Relaxed structures: Fm-3m Pb(100) on P-4m2 Si3Ge(110) [diamond structure (100)]

5 cells of Pb(100) on 2 of Si3Ge(110), with [01-3] along [1-1-1]; the film is strained by −0.9% and −1.4% in the plane and +2.3% along its normal. The learned potential PET-MAD placed the film on the substrate, for up to three pairs of terminations. DFT then relaxed up to 6 Å on each side of the interface, with the rest of the substrate held and the rest of the film rigid, and the same atoms of each slab alone.

The interface (Ge18H8Pb25Si54), relaxed in r2SCAN+rVV10:
105
Lattice="5.4703 5.496 0 -5.4703 5.496 0 0 0 51.2" pbc="T T F"
H -0.571 2.248 6.864
H -2.29 6.045 6.87
H 3.181 6.045 6.87
H -0.571 7.744 6.864
Si -1.432 6.9 7.737
Si 4.038 6.9 7.737
H -4.695 4.767 8.116
H 0.775 4.768 8.116
H -3.507 3.562 8.251
H 1.963 3.562 8.251
Ge -0.071 0.074 9.099
Ge -0.071 5.57 9.099
Si -2.695 2.713 9.157
Si -2.695 8.209 9.157
Si 1.348 1.402 10.471
Si -1.345 4.102 10.471
Si 1.348 6.898 10.471
Si -1.345 9.598 10.471
Ge -2.741 5.493 11.835
Ge 2.729 5.493 11.835
Si 0.007 2.755 11.851
Si 0.007 8.251 11.851
Si -1.372 1.408 13.206
Si 1.374 4.09 13.216
Si -1.372 6.904 13.206
Si 1.374 9.586 13.216
Ge 0 0 14.579
Si -2.735 2.748 14.579
Si 2.735 2.748 14.579
Ge 0 5.496 14.579
Si 1.368 1.401 15.947
Si -1.368 4.095 15.947
Si 1.368 6.897 15.947
Si -1.368 9.591 15.947
Si 0 2.748 17.314
Ge -2.735 5.496 17.314
Ge 2.735 5.496 17.314
Si 0 8.244 17.314
Si -1.368 1.401 18.682
Si 1.368 4.095 18.682
Si -1.368 6.897 18.682
Si 1.368 9.591 18.682
Ge 0 0 20.049
Si -2.735 2.748 20.049
Si 2.735 2.748 20.049
Ge 0 5.496 20.049
Si 1.368 1.401 21.417
Si -1.368 4.095 21.417
Si 1.368 6.897 21.417
Si -1.368 9.591 21.417
Si 0 2.748 22.785
Ge -2.735 5.496 22.785
Ge 2.735 5.496 22.785
Si 0 8.244 22.785
Si -1.368 1.401 24.152
Si 1.368 4.095 24.152
Si -1.368 6.897 24.152
Si 1.368 9.591 24.152
Ge 0 0 25.52
Si -2.735 2.748 25.52
Si 2.735 2.748 25.52
Ge 0 5.496 25.52
Si -1.382 4.105 26.896
Si -4.08 6.878 26.892
Si 1.362 6.91 26.907
Si -1.357 9.582 26.906
Si 0.009 2.746 28.212
Ge -2.725 5.497 28.325
Ge 2.745 5.503 28.256
Si -0.002 8.243 28.322
Si -1.295 1.378 29.603
Si 1.343 4.1 29.584
Si -1.382 6.92 29.731
Si 1.375 9.585 29.724
Si -2.639 2.717 30.986
Si 2.65 2.792 31.019
Ge 0.011 5.467 31.036
Ge 0.044 0.045 31.096
Si 3.753 4.44 32.238
Si -1.017 3.73 32.321
Pb 1.906 6.443 32.817
Pb 1.026 1.8 33.008
Pb -3.665 3.938 34.164
Pb -1.523 8.509 34.548
Pb -0.493 5.272 34.598
Pb 1.768 4.096 36.715
Pb 4.992 5.267 36.698
Pb -1.579 2.972 36.77
Pb -2.823 6.241 36.774
Pb 0.74 7.489 36.845
Pb 0.626 1.92 39.107
Pb -3.75 4.118 39.107
Pb -0.468 5.218 39.107
Pb 2.814 6.317 39.107
Pb -1.562 8.515 39.107
Pb -1.556 3.016 41.724
Pb 1.726 4.115 41.724
Pb 5.008 5.215 41.724
Pb -2.65 6.314 41.724
Pb 0.632 7.413 41.724
Pb 0.628 1.914 44.147
Pb -3.748 4.113 44.147
Pb -0.466 5.212 44.147
Pb 2.816 6.311 44.147
Pb -1.56 8.51 44.147

The strained slab of Fm-3m Pb(100) alone (Pb25), relaxed in r2SCAN+rVV10:
25
Lattice="5.4703 5.496 0 -5.4703 5.496 0 0 0 24" pbc="T T F"
Pb 0.695 1.936 7.248
Pb -3.682 4.135 7.247
Pb -0.399 5.234 7.247
Pb 2.883 6.333 7.247
Pb -1.493 8.531 7.247
Pb -1.493 3.034 9.547
Pb 1.79 4.133 9.547
Pb 5.072 5.233 9.547
Pb -2.587 6.332 9.547
Pb 0.696 7.431 9.547
Pb 0.695 1.935 11.992
Pb -3.682 4.133 11.992
Pb -0.399 5.232 11.992
Pb 2.883 6.332 11.992
Pb -1.493 8.53 11.992
Pb -1.487 3.031 14.61
Pb 1.795 4.13 14.61
Pb 5.077 5.229 14.61
Pb -2.581 6.329 14.61
Pb 0.701 7.428 14.61
Pb 0.697 1.929 17.032
Pb -3.679 4.128 17.032
Pb -0.397 5.227 17.032
Pb 2.885 6.326 17.032
Pb -1.491 8.524 17.032
